Relaxed structures: In0.5625Al0.125Ga0.3125As/In0.4375Al0.5625As on InP(001)

Each layer is strained to the substrate's lattice, and an alloy is one quasirandom cell.

A superlattice of the two layers (Al16As48Ga9In23), relaxed in r2SCAN:
96
Lattice="8.3226 0 0 0 8.3226 0 0 0 35.1131" pbc="T T T"
Ga -0.001 4.206 0.644
Ga 4.165 4.199 0.697
In 0.002 8.286 0.705
Ga 4.163 8.281 0.72
As 6.253 4.19 2.027
As 2.074 4.253 2.05
As 2.187 8.221 2.178
As 6.138 8.303 2.155
In 2.111 2.115 3.588
In 6.202 2.124 3.641
Ga 2.119 6.197 3.595
In 6.212 6.204 3.692
As 0.021 2.077 5.129
As 0.137 6.239 5.053
As 4.128 2.188 5.243
As 4.029 6.127 5.168
In 0.076 4.176 6.669
Al 4.102 4.172 6.67
In 0.082 8.302 6.671
In 4.098 8.304 6.673
As 6.144 4.179 8.02
As 6.254 8.315 8.143
As 2.199 4.168 8.246
As 2.087 0.003 8.369
Ga 2.115 2.125 9.677
In 6.214 2.126 9.652
Al 2.111 6.209 9.67
In 6.212 6.204 9.658
As 0.108 2.195 11.096
As 0.099 6.126 11.074
As 4.057 2.086 11.186
As 4.062 6.239 11.163
Ga 4.11 4.177 12.541
In 0.058 8.31 12.537
Ga 4.1 8.308 12.537
Ga 0.064 4.175 12.564
As 6.229 4.151 13.83
As 6.132 0.014 13.893
As 2.11 4.246 14.012
As 2.191 8.234 14.076
In 6.186 6.227 15.422
In 2.143 2.093 15.53
In 6.171 2.099 15.466
Ga 2.148 6.227 15.506
As 0.073 6.243 16.83
As 8.301 2.077 16.965
As 4.103 6.233 17.049
As 4.175 2.08 17.185
Al 4.162 4.192 18.469
In 8.308 4.202 18.462
Al 4.162 8.285 18.487
In 8.31 8.278 18.468
As 2.182 4.256 19.902
As 2.17 8.226 19.931
As 6.127 4.18 19.953
As 6.142 8.302 19.981
Al 6.192 2.097 21.323
Al 6.194 6.225 21.346
In 2.125 2.094 21.385
Al 2.124 6.224 21.352
As 8.316 6.143 22.642
As 8.196 2.177 22.749
As 4.163 6.239 22.775
As 4.289 2.079 22.883
Al 4.19 4.19 24.18
Al 8.28 4.194 24.166
Al 4.194 8.29 24.181
In 8.277 8.288 24.177
As 2.083 4.161 25.472
As 2.185 0.002 25.563
As 6.225 4.274 25.591
As 6.123 8.215 25.684
In 2.141 2.105 27.11
In 6.186 2.104 27.107
In 2.138 6.22 27.11
Al 6.191 6.223 27.109
As 8.215 6.238 28.474
As 0.001 2.082 28.589
As 4.281 6.228 28.678
As 4.166 2.088 28.791
Al 4.195 4.189 30.097
In 8.272 4.197 30.102
Al 4.198 8.289 30.101
In 8.277 8.285 30.096
As 2.183 4.279 31.486
As 2.176 8.205 31.503
As 6.137 0.007 31.646
As 6.12 4.154 31.631
In 2.127 2.091 32.937
Al 6.188 2.093 33.02
Al 2.129 6.23 32.961
Al 6.194 6.23 32.978
As 0.003 6.165 34.251
As 8.249 2.164 34.371
As 4.16 6.245 34.395
As 4.225 2.073 34.514
